Relaxed surfaces of Ni5Mn3Sn4 (P-3m1)

Miller indices refer to the conventional cell with roughly a = 4.3 Å, c = 10.9 Å. A slab's termination, or an adsorbate's site, needn't be the most stable one. Unless it was free, the lattice is the bulk crystal's, which may come from another functional.

A (0001) slab (12 Mn, 20 Ni and 16 Sn atoms), relaxed in r2SCAN:
48
Lattice="4.333 0 0 0 7.505 0 0 0 36.2593" pbc="T T F"
Ni 0 0.038 7.498
Sn 2.167 6.181 7.702
Sn 0 2.525 8.165
Ni 2.167 1.137 8.64
Ni 0 5.112 8.652
Mn 2.167 3.709 9.633
Mn 0 0.025 9.804
Ni 2.167 6.195 10.328
Sn 2.167 1.171 11.21
Ni 0 2.489 11.198
Sn 0 5.037 11.207
Mn 2.167 3.741 12.564
Mn 0 7.494 12.666
Ni 0 5.023 13.838
Ni 2.167 1.211 13.912
Sn 0 2.506 14.01
Sn 2.167 6.229 14.149
Mn 2.167 3.699 15.437
Mn 0 0.041 15.483
Ni 0 2.496 16.67
Ni 2.167 6.254 16.745
Sn 0 4.997 16.876
Sn 2.167 1.252 16.95
Ni 2.167 3.773 18.12
Ni 0 7.487 18.139
Sn 0 2.501 19.308
Sn 2.167 6.262 19.383
Ni 0 5.005 19.514
Ni 2.167 1.257 19.589
Mn 0 0.053 20.822
Mn 2.167 3.711 20.776
Sn 0 5.028 22.11
Sn 2.167 1.246 22.249
Ni 0 2.541 22.347
Ni 2.167 6.234 22.423
Mn 2.167 3.762 23.593
Mn 0 0.011 23.696
Sn 0 2.581 25.049
Ni 2.167 1.264 25.064
Sn 2.167 6.22 25.053
Ni 0 5.062 25.933
Mn 2.167 3.727 26.455
Mn 0 0.043 26.627
Ni 0 2.617 27.619
Ni 2.167 6.146 27.608
Sn 2.167 1.228 28.095
Sn 0 5.077 28.558
Ni 2.167 3.716 28.761

A (0001) slab (6 Mn, 10 Ni and 8 Sn atoms, net moment 0.7 μB), relaxed in r2SCAN with the first 13 atoms held:
24
Lattice="4.333 0 0 -2.1665 3.7525 0 0 0 34.8674" pbc="T T F"
Sn 0 2.502 12.442
Ni 2.167 1.251 12.683
Mn 0 0 13.912
Sn 2.167 1.251 15.346
Ni 0 2.502 15.334
Mn 0 0 16.738
Ni 2.167 1.251 18.142
Sn 0 2.502 18.13
Mn 0 0 19.563
Ni 0 2.502 20.793
Sn 2.167 1.251 21.033
Ni 0 0 22.233
Sn 0 2.502 23.432
Sn 0 2.502 7.022
Ni 2.167 1.251 7.612
Mn 0 0 8.482
Ni 0 2.502 9.759
Sn 2.167 1.251 10.111
Ni 0 0 11.252
Ni 2.167 1.251 23.753
Mn 0 0 24.861
Sn 2.167 1.251 26.411
Ni 0 2.502 26.572
Mn 0 0 27.61
